Relaxed structures from a DFT study of these cases:
- an O vacancy near the interface of amorphous SiO2 on amorphous InGaZnO4
- an O vacancy with 2 N in place of 2 O beside it near the interface of amorphous SiO2 on amorphous InGaZnO4

They can include metastable forms and reference structures, such as a clean host or a free molecule. Learned potentials proposed many of the starting structures, and made any amorphous part.

A periodic cell (Ga20In20N2O147Si35Zn20, charge +1, net moment 1 μB), relaxed in r2SCAN:
244
Lattice="11 0 0 0 11 0 0 0 26.3236" pbc="T T T"
O 6.885 4.567 0.002
O 4.778 10.314 0.028
Si 9.327 10.09 0.124
O 7.635 9.987 0.19
O 6.726 1.91 0.401
O 9.784 0.556 0.476
O 1.542 7.503 0.519
Zn 8.844 2.151 0.576
O 4.647 3.774 0.566
Zn 0.454 5.798 0.568
Ga 6.287 0.175 0.731
O 2.163 2.535 0.712
O 2.152 10.465 0.81
In 5.397 5.824 0.92
O 9.548 6.026 0.993
O 6.642 7.489 1.153
O 9.993 9.035 1.197
In 8.624 7.563 1.91
Ga 0.901 8.713 1.921
Zn 3.012 3.885 1.96
In 1.914 1.024 2.18
O 9.039 3.209 2.174
O 1.058 4.742 2.192
O 6.039 10.792 2.493
O 4.291 5.429 2.679
Zn 4.583 9.388 2.685
Ga 10.671 3.626 2.844
O 2.673 8.46 2.854
O 10.943 7.473 3.112
O 0.738 10.275 3.112
O 5.998 2.856 3.152
O 0.478 2.054 3.348
O 3.163 2.525 3.42
O 3.505 10.926 3.362
Zn 7.851 2.483 3.47
O 8.143 8.509 3.712
Ga 5.543 4.52 3.776
Zn 3.639 7.001 3.764
Zn 7.391 10.263 3.84
O 7.004 5.645 3.941
Zn 0.804 5.891 3.873
In 5.03 1.221 4.006
O 8.542 0.803 4.212
O 5.109 8.245 4.242
Ga 2.223 9.854 4.177
O 10.292 4.553 4.472
In 10.627 0.587 4.574
In 9.936 8.112 4.827
Zn 6.794 7.409 4.878
O 2.367 6.174 4.976
Ga 2.527 2.191 5.138
O 6.185 10.909 5.291
O 1.732 0.539 5.417
O 4.751 4.599 5.431
In 8.328 4.921 5.424
O 7.259 3.104 5.571
O 2.639 9.005 5.729
O 10.594 9.816 5.694
O 4.223 1.861 5.933
O 8.591 6.944 5.959
Zn 5.02 9.342 5.951
O 1.766 3.566 6.115
Zn 10.814 3.563 6.186
O 0.165 7.043 6.227
In 7.859 1.163 6.339
O 10.077 1.744 6.312
Ga 3.095 4.927 6.251
Ga 1.904 7.521 6.557
Ga 5.584 3.489 6.738
O 6.121 7.897 6.884
O 9.456 4.636 7.271
In 2.041 10.474 7.278
O 3.154 6.41 7.431
O 8.139 10.227 7.384
Ga 9.957 6.478 7.532
Zn 9.998 10.156 7.462
O 6.129 1.811 7.625
O 6.576 4.872 7.646
O 4.252 10.141 7.589
Ga 4.498 0.962 7.7
O 3.899 3.92 7.753
Zn 5.233 6.458 7.977
Ga 7.436 8.61 7.963
O 1.641 8.596 8.233
O 2.755 1.267 8.334
Zn 10.421 1.726 8.341
O 8.496 2.124 8.431
O 0.338 10.99 8.451
Ga 2.493 3.078 8.572
Ga 7.955 3.967 8.614
O 8.702 7.379 8.652
O 0.643 3.212 8.846
O 0.411 6.127 8.776
Ga 6.832 1.445 9.411
In 2.358 6.942 9.456
O 4.484 7.557 9.496
O 5.058 0.686 9.707
Ga 10.826 4.657 9.679
O 6.886 9.069 9.689
In 4.793 9.579 9.78
O 8.983 4.889 9.919
O 6.739 3.25 9.968
Zn 0.898 9.614 9.979
O 3.245 3.081 10.335
Ga 8.133 6.538 10.318
O 3.534 5.612 10.736
O 2.825 10.086 10.702
Zn 5.076 3.887 10.781
O 7.642 0.69 10.883
In 3.026 1.104 10.857
O 6.488 5.985 10.889
O 10.345 10.428 10.858
In 8.391 9.727 11.013
O 1.39 7.993 11.096
O 0.554 4.968 11.348
Ga 4.9 6.769 11.351
O 9.671 2.558 11.482
O 9.036 7.565 11.539
Zn 2.364 4.303 11.578
Ga 10.572 0.961 11.875
In 7.669 2.547 11.926
O 1.242 1.712 11.95
O 4.792 8.577 12.006
In 0.142 6.954 12.382
N 5.702 2.941 12.504
Zn 10.449 3.913 12.598
In 2.705 8.989 12.708
O 3.578 1.14 12.892
O 7.603 9.573 12.957
O 4.53 5.877 13.204
O 9.911 0.13 13.448
Si 5.024 1.615 13.476
O 2.455 4.274 13.519
O 2.112 6.989 13.493
Zn 8.498 7.914 13.502
Ga 5.78 9.269 13.502
O 5.941 0.274 13.557
N 10.026 5.536 13.566
O 10.371 8.459 13.694
O 1.358 10.216 13.713
Si 3.06 5.759 13.947
Zn 7.896 0.259 13.987
In 1.946 2.111 13.983
O 8.238 2.189 14.113
O 10.869 2.815 14.142
Si 10.832 9.943 14.144
In 5.508 4.199 14.231
O 6.641 7.723 14.331
O 4.115 9.286 14.47
O 4.709 2.38 14.857
Si 9.518 2.633 15.041
Si 9.731 5.51 15.274
O 6.502 5.272 15.533
O 3.433 5.707 15.534
O 8.662 6.727 15.493
Si 7 6.769 15.601
O 9.132 4.073 15.692
O 10.409 10.07 15.722
O 1.96 2.084 15.977
Si 4.074 9.763 16.041
O 0.085 5.756 16.106
O 9.821 1.596 16.236
O 5.443 10.604 16.234
O 2.776 10.625 16.416
O 7.931 10.876 16.391
Si 9.553 0.062 16.659
O 4.454 3.844 17.047
O 6.577 7.452 16.991
Si 2.438 1.071 17.107
Si 3.572 5.183 17.07
O 4.176 8.533 17.072
Si 6.536 0.248 17.212
O 6.304 1.845 17.339
Si 0.581 5.566 17.634
O 2.08 4.952 17.655
Si 4.965 2.587 17.917
Si 5.217 7.583 17.865
O 3.763 1.513 17.953
O 4.407 6.199 18.012
O 1.278 0.903 18.223
O 9.901 10.803 18.201
O 0.604 7.058 18.265
O 10.562 4.626 18.474
O 6.503 10.607 18.697
Si 10.92 0.747 19.059
O 10.1 2.128 19.255
O 5.745 8.164 19.287
O 5.361 3.126 19.397
O 2.63 8.188 19.584
Si 10.338 3.639 19.743
Si 1.193 7.447 19.709
Si 5.894 9.682 19.881
O 4.369 10.044 20.314
O 3.133 4.026 20.42
O 0.251 0.088 20.486
O 1.403 6.09 20.548
O 0.195 8.451 20.489
O 0.658 3.591 20.658
Si 4.715 3.881 20.66
O 9.111 4.156 20.688
O 5.261 5.399 20.85
Si 3.359 8.902 20.853
Si 1.797 4.625 21.076
O 6.757 9.826 21.23
Si 0.623 9.774 21.338
O 4.082 7.726 21.723
O 2.203 9.655 21.696
O 4.981 3.037 22.011
Si 5.025 6.452 22.057
Si 8.833 3.993 22.275
O 6.5 6.983 22.406
O 7.553 3.055 22.529
O 1.934 4.754 22.674
O 10.854 9.83 22.737
Si 6.778 10.391 22.772
O 6.09 0.854 22.872
O 8.917 8.059 22.862
Si 6.121 2.453 22.992
O 10.172 3.445 22.992
O 8.549 5.429 23.039
O 8.357 10.629 23.1
Si 7.861 6.907 23.229
O 4.377 5.615 23.317
Si 9.455 9.495 23.425
O 6.115 9.377 23.82
Si 2.932 5.093 23.884
O 5.784 2.915 24.514
Si 10.58 3.449 24.565
O 2.364 6.368 24.727
O 0.753 2.366 24.804
O 2.982 3.726 24.773
O 7.572 6.942 24.837
O 9.712 9.443 25.012
O 3.014 0.951 25.112
O 2.834 9.108 25.069
O 10.91 4.94 25.166
O 9.145 3.173 25.315
Si 2.262 2.395 25.414
In 8.707 5.275 25.62
In 6.189 8.479 25.634
Si 2.748 7.601 25.709
Si 3.174 10.501 25.878
Si 5.954 3.232 26.089
O 4.301 7.311 26.199

A periodic cell (Ga20In20N2O147Si35Zn20, charge +2), relaxed in r2SCAN:
244
Lattice="11 0 0 0 11 0 0 0 26.3236" pbc="T T T"
Si 9.347 10.108 0.125
O 4.763 10.299 0.092
O 7.653 9.987 0.198
O 6.733 1.913 0.402
O 9.791 0.565 0.536
O 1.565 7.486 0.528
Zn 8.855 2.164 0.567
O 4.661 3.77 0.581
Zn 0.461 5.799 0.577
Ga 6.3 0.174 0.733
O 2.171 2.52 0.737
O 2.12 10.433 0.824
In 5.414 5.82 0.929
O 9.555 6.024 1.012
O 6.641 7.501 1.17
O 10.023 9.034 1.175
In 8.633 7.588 1.887
Ga 0.928 8.734 1.896
Zn 3.033 3.881 1.964
In 1.907 1.012 2.193
O 9.082 3.216 2.181
O 1.08 4.737 2.203
O 6.058 10.816 2.506
O 4.313 5.427 2.699
Zn 4.601 9.4 2.664
Ga 10.712 3.615 2.865
O 2.705 8.466 2.852
O 10.985 7.484 3.112
O 0.747 10.276 3.135
O 6.031 2.861 3.199
O 0.517 2.054 3.404
Zn 7.875 2.443 3.415
O 3.507 10.942 3.362
O 3.187 2.561 3.468
O 8.171 8.525 3.704
Ga 5.553 4.524 3.802
Zn 3.664 7.011 3.764
Zn 7.401 10.27 3.848
O 7.019 5.638 3.948
Zn 0.837 5.902 3.861
In 5.034 1.228 4.01
O 8.557 0.812 4.232
O 5.136 8.259 4.241
Ga 2.241 9.841 4.172
O 10.366 4.514 4.521
In 10.641 0.588 4.615
In 9.962 8.116 4.814
Zn 6.824 7.415 4.864
O 2.397 6.154 4.983
Ga 2.547 2.199 5.168
O 6.189 10.928 5.3
O 1.751 0.556 5.445
In 8.398 4.909 5.364
O 4.779 4.61 5.481
O 7.266 3.137 5.657
O 2.663 8.997 5.727
O 10.645 9.8 5.712
O 8.608 6.934 5.929
Zn 5.026 9.351 5.946
O 4.255 1.901 5.961
O 0.178 7.013 6.216
In 7.846 1.166 6.35
O 1.839 3.536 6.302
Zn 10.827 3.555 6.29
Ga 3.139 4.953 6.277
O 10.051 1.742 6.365
Ga 1.908 7.516 6.55
Ga 5.634 3.483 6.748
O 6.146 7.924 6.884
O 9.412 4.652 7.283
In 2.047 10.459 7.279
O 3.166 6.408 7.447
O 8.174 10.249 7.353
Ga 9.955 6.483 7.524
Zn 10.028 10.124 7.474
O 4.263 10.152 7.594
Ga 4.503 0.971 7.694
O 6.144 1.801 7.68
O 6.497 4.86 7.808
O 3.973 3.905 7.901
Zn 5.247 6.568 8.005
Ga 7.448 8.662 7.96
O 1.611 8.586 8.21
O 2.749 1.257 8.31
Zn 10.352 1.676 8.396
Ga 2.378 3.055 8.453
O 0.351 10.989 8.464
O 8.463 2.165 8.554
O 8.725 7.432 8.629
Ga 7.958 3.995 8.659
O 0.545 3.205 8.796
O 0.398 6.111 8.789
Ga 6.792 1.477 9.499
In 2.321 6.962 9.456
O 4.421 7.621 9.495
O 5.021 0.713 9.75
Ga 10.825 4.646 9.719
O 6.869 9.163 9.657
Zn 4.857 4.166 9.834
In 4.774 9.614 9.802
O 8.979 4.911 9.95
Zn 0.859 9.627 9.987
O 6.599 3.283 10.074
O 3.113 3.098 10.259
Ga 8.16 6.586 10.288
O 3.588 5.592 10.626
O 6.469 6.099 10.703
O 2.779 10.106 10.703
In 3.011 1.134 10.785
O 10.249 10.441 10.776
O 7.614 0.747 10.988
O 1.37 8.006 11.101
In 8.325 9.728 11.057
Ga 4.909 6.798 11.333
O 0.629 4.931 11.357
O 9.644 2.632 11.512
O 9.036 7.607 11.519
Zn 2.483 4.302 11.638
Ga 10.447 0.971 11.775
O 1.176 1.583 11.875
In 7.639 2.641 11.997
O 4.793 8.624 11.989
In 0.143 6.934 12.383
N 5.67 2.835 12.674
Zn 10.53 3.928 12.653
In 2.707 9.062 12.693
O 3.547 1.006 12.867
O 7.625 9.504 13.013
O 4.54 6.071 13.159
O 9.894 0.129 13.398
Si 4.98 1.448 13.484
O 2.634 4.397 13.541
N 9.995 5.554 13.509
O 2.093 7.125 13.531
Zn 8.524 7.81 13.512
Ga 5.774 9.183 13.534
O 5.915 0.145 13.582
O 10.405 8.472 13.667
O 1.333 10.317 13.793
In 1.708 1.549 13.926
Si 3.083 5.923 13.939
Zn 7.876 0.224 13.984
O 8.234 2.144 14.112
O 10.883 2.731 14.138
Si 10.776 9.952 14.141
In 5.174 4.228 14.243
O 6.607 7.69 14.365
O 4.076 9.266 14.492
O 4.767 2.274 14.857
Si 9.509 2.611 15.034
Si 9.747 5.509 15.197
O 6.562 5.15 15.298
O 3.537 5.802 15.523
O 8.647 6.703 15.466
O 9.174 4.065 15.648
Si 6.984 6.652 15.558
O 10.344 10.071 15.707
O 2.16 1.978 15.826
O 0.066 5.786 16.081
Si 4.071 9.705 16.077
O 9.812 1.585 16.238
O 5.404 10.606 16.259
O 7.898 10.877 16.408
O 2.766 10.534 16.519
Si 9.514 0.06 16.674
O 4.451 3.848 16.957
O 6.56 7.212 17.002
Si 2.464 1.037 17.095
Si 3.562 5.196 17.054
O 4.238 8.459 17.068
Si 6.506 0.247 17.232
O 6.283 1.847 17.341
O 2.058 4.926 17.565
Si 0.562 5.563 17.602
Si 4.955 2.617 17.896
Si 5.241 7.496 17.892
O 3.747 1.545 17.954
O 1.219 1.005 18.115
O 4.361 6.153 18.081
O 9.899 10.803 18.205
O 0.618 7.039 18.261
O 10.566 4.611 18.455
O 6.491 10.605 18.712
Si 10.919 0.774 19.034
O 10.073 2.132 19.268
O 5.798 8.134 19.275
O 5.341 3.198 19.354
O 2.63 8.143 19.6
Si 10.342 3.645 19.741
Si 1.175 7.435 19.715
Si 5.896 9.653 19.884
O 4.363 10 20.29
O 0.346 0.108 20.427
O 3.142 4.1 20.416
O 0.185 8.475 20.458
O 0.676 3.574 20.638
O 1.335 6.092 20.588
Si 4.722 3.923 20.651
O 9.131 4.181 20.696
O 5.31 5.419 20.867
Si 3.356 8.871 20.861
Si 1.785 4.631 21.087
O 6.74 9.807 21.244
Si 0.635 9.79 21.309
O 4.091 7.714 21.742
O 2.203 9.63 21.701
O 4.989 3.046 21.98
Si 5.043 6.451 22.085
Si 8.844 4.009 22.282
O 7.557 3.077 22.53
O 6.503 7 22.464
O 1.933 4.726 22.688
O 10.833 9.889 22.686
O 6.081 0.869 22.849
Si 6.761 10.402 22.777
O 8.932 8.082 22.877
Si 6.122 2.468 22.976
O 10.183 3.451 22.996
O 8.568 5.444 23.055
O 8.338 10.646 23.102
O 4.382 5.591 23.323
Si 7.886 6.924 23.251
Si 9.459 9.534 23.412
O 6.092 9.415 23.849
Si 2.936 5.072 23.891
O 5.78 2.918 24.505
Si 10.589 3.448 24.569
O 2.372 6.351 24.73
O 0.753 2.358 24.827
O 2.985 3.709 24.792
O 7.612 6.965 24.863
O 9.747 9.512 24.998
O 3.011 0.932 25.146
O 2.846 9.093 25.083
O 10.918 4.934 25.183
O 9.146 3.175 25.309
Si 2.263 2.381 25.433
In 8.722 5.277 25.628
In 6.196 8.475 25.637
Si 2.763 7.58 25.711
Si 3.167 10.479 25.903
Si 5.958 3.233 26.08
O 4.318 7.293 26.195
O 6.891 4.569 26.318

A periodic cell (Ga20In20N2O147Si35Zn20, charge +4, net moment 2 μB), relaxed in r2SCAN:
244
Lattice="11 0 0 0 11 0 0 0 26.3236" pbc="T T T"
Si 9.438 10.081 0.038
O 6.896 4.514 0.117
O 7.773 10.057 0.188
Zn 8.803 2.03 0.3
Zn 0.601 5.743 0.431
O 4.627 10.288 0.375
O 9.993 0.548 0.502
O 6.764 1.86 0.453
O 1.715 7.384 0.597
Ga 6.29 0.092 0.736
O 1.973 2.408 0.672
O 1.904 10.291 0.748
O 4.675 3.651 0.752
O 9.721 5.935 1.039
O 10.174 9.019 1.027
O 6.87 7.433 1.108
In 5.574 5.793 1.213
In 0.84 0.878 1.597
O 9.154 3.22 1.805
In 8.865 7.58 1.817
Ga 1.003 8.711 1.841
Zn 2.925 3.72 1.892
O 1.116 4.752 2.144
O 6.098 10.894 2.537
Zn 4.488 9.618 2.571
Ga 10.664 3.712 2.698
O 4.135 5.545 2.686
O 2.669 8.653 2.849
Zn 7.852 2.561 2.948
O 10.934 7.565 3.078
O 0.546 10.348 3.111
O 0.457 2.128 3.246
O 3.506 0.133 3.417
O 8.189 8.685 3.438
O 6.171 2.902 3.626
O 6.719 5.55 3.608
O 3.489 3.062 3.67
Zn 0.805 5.969 3.742
Zn 3.584 7.149 3.707
Ga 5.113 4.419 3.845
Zn 7.564 10.443 3.762
O 8.521 1.125 4.073
In 5.075 1.235 4.072
Ga 2.146 10.126 4.068
O 5.085 8.382 4.196
O 10.191 4.585 4.314
Zn 6.777 7.46 4.305
In 10.56 0.767 4.647
In 9.847 8.265 4.764
O 2.312 6.274 4.948
In 8.207 5.008 5.049
Ga 2.544 2.318 5.07
O 6.362 0.009 5.329
O 1.624 0.748 5.386
O 8.308 6.998 5.507
O 4.741 4.814 5.636
O 2.073 9.163 5.605
O 9.81 10.091 5.676
Zn 5.231 9.401 5.893
O 4.223 1.975 6.014
O 1.67 3.636 6.113
Zn 10.71 3.755 6.114
O 0.062 7.123 6.106
In 7.789 1.341 6.221
Ga 2.976 5.024 6.244
O 9.86 1.99 6.311
O 7.259 3.515 6.265
Ga 1.813 7.591 6.441
Ga 5.375 3.492 6.845
O 9.35 4.91 7.117
O 6.139 8.115 7.118
O 4.092 10.173 7.247
In 1.952 10.548 7.215
O 3.085 6.538 7.397
Ga 10.012 6.637 7.523
Zn 9.871 9.95 7.604
Ga 4.507 0.865 7.713
O 6.032 1.885 7.795
O 3.61 3.947 7.818
Zn 5.124 6.686 7.861
O 7.83 10.659 7.974
O 9.197 8.174 8.122
O 0.213 0.101 8.243
Ga 7.904 4.122 8.175
Ga 7.456 8.787 8.15
Zn 10.214 1.738 8.288
O 6.065 4.828 8.293
O 1.582 8.649 8.255
O 2.757 1.2 8.42
Ga 2.185 2.965 8.498
O 8.38 2.371 8.726
O 0.386 3.253 8.807
O 0.343 6.12 8.762
Ga 7.109 0.972 9.21
In 2.24 6.957 9.405
O 5.207 0.367 9.635
Zn 4.542 4.313 9.559
O 4.455 7.486 9.601
Ga 10.573 4.723 9.672
O 8.689 5.192 9.651
O 7.104 8.381 9.98
Zn 0.956 9.521 9.954
In 4.907 9.409 10.097
O 3.082 3.048 10.223
O 5.963 2.982 10.567
O 3.351 5.532 10.621
Ga 7.807 6.593 10.578
O 10.446 10.407 10.675
O 7.671 0.287 10.85
In 3.079 1.068 10.777
O 2.9 10.04 10.849
O 1.403 7.903 11.158
O 0.341 4.871 11.332
Ga 4.689 6.619 11.383
In 8.661 9.523 11.405
Zn 2.167 4.165 11.518
O 9.568 2.458 11.564
O 6.412 5.882 11.584
O 9.068 7.465 11.567
Ga 10.7 0.951 11.669
N 6.115 2.874 11.783
O 1.317 1.717 11.866
O 4.778 8.422 12.086
In 7.988 1.516 12.482
In 0.176 6.773 12.471
Zn 10.159 3.936 12.715
O 3.691 1.536 12.794
In 2.625 8.926 12.778
O 9.806 0.019 13.09
O 4.332 5.951 13.166
Si 5.137 2.002 13.255
O 6.133 0.769 13.381
O 7.482 9.496 13.364
O 2.257 4.303 13.465
O 10.367 8.473 13.544
N 9.77 5.61 13.644
O 2.034 6.988 13.63
Zn 8.698 7.412 13.634
Ga 5.85 8.678 13.605
In 6.113 5.033 13.716
O 1.308 10.291 13.661
In 1.847 2.166 13.917
Si 2.943 5.684 14.025
Si 10.748 9.972 13.987
O 10.784 2.627 14.138
O 5.215 3.255 14.18
O 6.801 7.209 14.35
O 8.261 1.802 14.53
O 4.33 9.2 14.54
Zn 7.354 10.961 14.758
Si 9.579 2.485 15.232
Si 9.812 5.403 15.339
O 10.272 10.113 15.534
O 3.433 5.645 15.554
O 6.629 5.084 15.677
O 2.424 2.164 15.816
O 9.202 3.957 15.752
Si 7.199 6.545 15.89
O 8.824 6.602 15.93
O 0.249 5.546 16.07
Si 4.271 9.78 16.082
O 5.685 10.652 16.207
O 2.971 10.671 16.295
O 10.012 1.54 16.458
O 8.046 10.819 16.718
Si 9.701 10.987 16.754
Si 2.659 1.122 17.003
O 6.61 7.464 17.045
O 4.574 3.791 17.07
Si 3.654 5.102 17.073
O 4.324 8.658 17.217
Si 6.616 0.246 17.452
O 6.452 1.843 17.488
Si 0.676 5.394 17.631
O 2.193 4.829 17.704
O 3.951 1.447 17.94
O 1.415 1.027 18.005
Si 5.087 2.6 18.007
O 4.454 6.188 17.977
Si 5.264 7.566 17.959
O 10.262 10.577 18.186
O 0.617 6.878 18.282
O 10.673 4.4 18.419
O 6.388 10.565 18.871
Si 0.209 0.652 18.991
O 10.25 1.914 19.293
O 5.786 8.082 19.402
O 5.391 3.127 19.496
Si 10.447 3.454 19.718
Si 1.119 7.324 19.744
O 2.607 7.983 19.669
Si 5.804 9.59 20.042
O 0.767 10.996 20.334
O 0.139 8.424 20.416
O 4.26 9.884 20.415
O 3.213 4.236 20.479
O 0.769 3.47 20.647
O 9.142 3.943 20.563
O 1.206 6.024 20.694
Si 4.763 3.911 20.751
O 5.489 5.347 20.99
Si 3.308 8.69 20.958
Si 1.792 4.595 21.142
Si 0.675 9.698 21.278
O 6.63 9.756 21.405
O 4.099 7.561 21.809
O 2.144 9.34 21.867
O 4.919 3.02 22.091
Si 8.828 3.939 22.146
Si 5.108 6.367 22.188
O 7.518 3.068 22.523
O 10.72 10.021 22.512
O 8.617 5.447 22.736
O 6.486 7.036 22.674
O 1.954 4.646 22.752
O 8.933 8.107 22.835
O 10.182 3.412 22.87
Si 6.684 10.404 22.91
O 6.017 0.87 22.956
Si 6.1 2.469 23.043
Si 7.994 6.854 23.196
O 8.264 10.657 23.178
Si 9.437 9.572 23.33
O 4.433 5.481 23.396
Si 2.987 4.96 23.939
O 6.03 9.494 24.069
Si 10.59 3.393 24.427
O 5.81 2.922 24.588
O 0.737 2.273 24.692
O 3.025 3.581 24.826
O 2.452 6.211 24.845
O 7.851 6.819 24.835
O 9.84 9.576 24.898
O 9.12 3.103 25.131
O 10.916 4.838 25.125
O 2.966 8.969 25.148
O 2.959 0.81 25.172
Si 2.219 2.275 25.374
In 6.336 8.232 25.585
In 8.766 5.137 25.753
Si 2.917 7.457 25.781
Si 3.119 10.38 25.965
Si 5.938 3.2 26.169
O 4.477 7.168 26.244

A periodic cell (Ga20In20N2O147Si35Zn20, charge +2), relaxed in r2SCAN:
244
Lattice="11 0 0 0 11 0 0 0 26.3236" pbc="T T T"
O 6.867 4.511 0.014
Si 9.403 10.064 0.106
O 4.736 10.247 0.136
O 7.734 10.056 0.203
O 6.766 1.861 0.432
Zn 8.824 2.08 0.441
Zn 0.496 5.719 0.543
O 1.633 7.38 0.541
O 9.979 0.528 0.569
Ga 6.275 0.119 0.749
O 1.995 2.395 0.696
O 4.645 3.646 0.652
O 2.005 10.293 0.752
In 5.45 5.772 1.017
O 9.587 5.96 0.983
O 6.709 7.462 1.122
O 10.079 8.984 1.114
In 0.89 0.804 1.621
In 8.695 7.546 1.85
Ga 1.002 8.618 1.904
O 9.139 3.182 2
Zn 2.945 3.665 1.969
O 1.093 4.704 2.193
O 6.074 10.833 2.526
O 4.264 5.466 2.69
Ga 10.709 3.619 2.819
Zn 4.574 9.491 2.755
O 2.709 8.538 2.861
O 10.96 7.429 3.054
O 0.608 10.215 3.107
Zn 7.9 2.428 3.183
O 0.453 1.996 3.278
O 6.107 2.871 3.35
O 3.534 0.034 3.412
O 8.172 8.595 3.579
O 3.412 2.926 3.702
Zn 3.651 7.052 3.739
O 6.893 5.587 3.829
Zn 7.443 10.335 3.847
Ga 5.356 4.477 3.853
Zn 0.801 5.882 3.906
In 5.026 1.267 4.06
Ga 2.188 10.039 4.103
O 8.528 0.934 4.206
O 5.131 8.287 4.29
O 10.326 4.446 4.476
In 10.576 0.713 4.746
Zn 6.839 7.416 4.72
In 9.956 8.225 4.717
O 2.404 6.171 4.953
Ga 2.557 2.244 5.162
In 8.35 4.901 5.172
O 6.235 10.966 5.331
O 1.651 0.652 5.425
O 4.787 4.729 5.6
O 8.57 6.919 5.681
O 2.492 9.121 5.663
O 10.332 9.918 5.751
O 4.233 1.888 6.034
O 7.228 3.295 6.016
O 0.2 7.044 6.018
Zn 5.083 9.386 5.976
O 1.743 3.553 6.279
Ga 3.064 4.976 6.284
In 7.748 1.22 6.392
Zn 10.751 3.588 6.416
O 9.883 1.833 6.459
Ga 1.904 7.58 6.469
Ga 5.492 3.506 6.861
O 6.218 7.99 6.939
O 9.331 4.827 7.175
In 1.92 10.494 7.272
O 3.153 6.492 7.404
Ga 10.007 6.626 7.375
Zn 9.904 9.887 7.639
O 4.217 10.1 7.589
O 7.984 10.552 7.735
Ga 4.451 0.912 7.758
O 6.013 1.888 7.842
O 3.751 3.914 7.866
Zn 5.17 6.659 7.895
Ga 7.49 8.772 8.013
O 6.206 4.851 8.169
O 9.224 8.091 8.157
O 1.564 8.597 8.173
O 2.675 1.223 8.303
Ga 2.166 3.002 8.407
Ga 7.963 4.213 8.393
O 0.217 -0.001 8.457
Zn 10.132 1.625 8.523
O 0.394 6.083 8.62
O 0.317 3.261 8.703
O 8.322 2.443 8.795
In 2.224 6.963 9.405
O 4.436 7.541 9.53
Ga 6.743 1.528 9.578
Ga 10.635 4.772 9.644
Zn 4.577 4.183 9.7
O 8.771 5.269 9.734
O 4.997 0.562 9.78
O 7.079 8.507 9.845
In 4.731 9.523 9.868
Zn 0.843 9.623 10.025
O 2.897 3.063 10.181
O 5.971 3.069 10.54
Ga 7.839 6.727 10.538
O 3.405 5.562 10.597
O 2.763 10.071 10.736
O 7.614 0.527 10.831
In 2.999 1.109 10.825
O 10.357 10.483 10.908
O 1.338 7.939 11.096
In 8.469 9.662 11.231
O 0.379 4.955 11.296
Ga 4.721 6.714 11.34
O 6.415 6.003 11.407
Zn 2.184 4.249 11.516
O 9.08 7.623 11.507
O 9.639 2.5 11.596
Ga 10.643 0.964 11.992
O 1.292 1.7 11.983
N 5.997 3.025 12.016
O 4.733 8.527 11.996
In 7.823 1.962 12.368
In 0.132 6.861 12.466
Zn 10.227 4.003 12.71
In 2.648 8.965 12.722
O 3.682 1.323 12.81
O 4.38 5.986 13.137
Si 5.13 1.896 13.23
O 7.516 9.469 13.156
O 6.188 0.693 13.389
O 2.317 4.333 13.447
O 9.834 0.048 13.455
In 5.967 4.665 13.491
Zn 8.604 7.522 13.549
Ga 5.816 8.823 13.53
N 9.74 5.664 13.588
O 2.062 7.012 13.551
O 10.363 8.434 13.692
O 1.336 10.22 13.7
In 1.979 2.219 13.955
Si 2.985 5.738 13.984
O 10.883 2.721 14.128
Si 10.812 9.904 14.147
O 4.979 3.002 14.348
O 6.734 7.406 14.344
Zn 7.768 0.04 14.403
O 8.304 2.015 14.412
O 4.25 9.259 14.459
Si 9.642 2.566 15.173
O 6.661 5.037 15.331
Si 9.767 5.49 15.286
O 3.399 5.682 15.541
Si 7.096 6.515 15.697
O 10.462 10.012 15.742
O 9.298 4.015 15.78
O 2.238 2.143 15.924
O 8.719 6.624 15.862
O 0.188 5.729 16.046
Si 4.207 9.772 16.026
O 5.597 10.616 16.172
O 2.91 10.65 16.343
O 10.02 1.536 16.359
O 8.042 10.849 16.488
Si 9.69 0.007 16.734
O 6.484 7.184 17.009
Si 2.573 1.086 17.064
O 4.529 3.821 17.071
Si 3.563 5.1 17.053
O 4.275 8.576 17.088
Si 6.611 0.235 17.27
O 6.395 1.828 17.381
O 2.081 4.797 17.634
Si 0.622 5.504 17.585
Si 5.054 2.585 17.944
Si 5.176 7.501 17.89
O 3.882 1.47 17.96
O 4.266 6.186 18.039
O 1.363 0.926 18.121
O 0.705 6.983 18.252
O 10.046 10.718 18.265
O 10.569 4.606 18.441
O 6.518 10.548 18.722
Si 0.064 0.737 19.043
O 10.19 2.083 19.245
O 5.762 8.096 19.29
O 5.427 3.1 19.438
O 2.69 8.139 19.602
Si 10.374 3.613 19.702
Si 1.241 7.411 19.698
Si 5.91 9.607 19.899
O 3.183 4.064 20.407
O 0.243 8.464 20.424
O 4.399 9.983 20.355
O 0.488 0.109 20.458
O 0.692 3.595 20.625
O 9.115 4.088 20.637
O 1.418 6.101 20.623
Si 4.754 3.863 20.679
O 5.359 5.356 20.897
Si 3.401 8.828 20.89
Si 1.829 4.615 21.072
O 6.771 9.744 21.256
Si 0.702 9.757 21.301
O 4.124 7.654 21.762
O 2.247 9.551 21.757
O 4.959 3.01 22.041
Si 5.075 6.395 22.103
Si 8.838 3.961 22.223
O 7.538 3.061 22.537
O 6.524 6.972 22.496
O 1.975 4.649 22.681
O 10.859 9.864 22.654
O 6.094 0.827 22.843
Si 6.785 10.366 22.774
O 10.184 3.397 22.925
O 8.957 8.061 22.884
Si 6.118 2.424 22.995
O 8.608 5.41 22.982
O 8.363 10.632 23.082
Si 7.932 6.876 23.234
O 4.416 5.532 23.345
Si 9.488 9.523 23.375
Si 2.968 4.995 23.888
O 6.138 9.402 23.887
O 5.785 2.833 24.543
Si 10.587 3.382 24.489
O 0.742 2.271 24.735
O 2.39 6.261 24.737
O 2.991 3.63 24.805
O 7.676 6.894 24.852
O 9.802 9.564 24.961
O 2.902 8.997 25.082
O 2.985 0.848 25.155
O 9.132 3.085 25.212
O 10.909 4.841 25.159
Si 2.235 2.304 25.395
In 8.719 5.188 25.632
In 6.217 8.382 25.615
Si 2.817 7.483 25.709
Si 3.151 10.394 25.91
Si 5.935 3.17 26.115
O 4.377 7.191 26.169
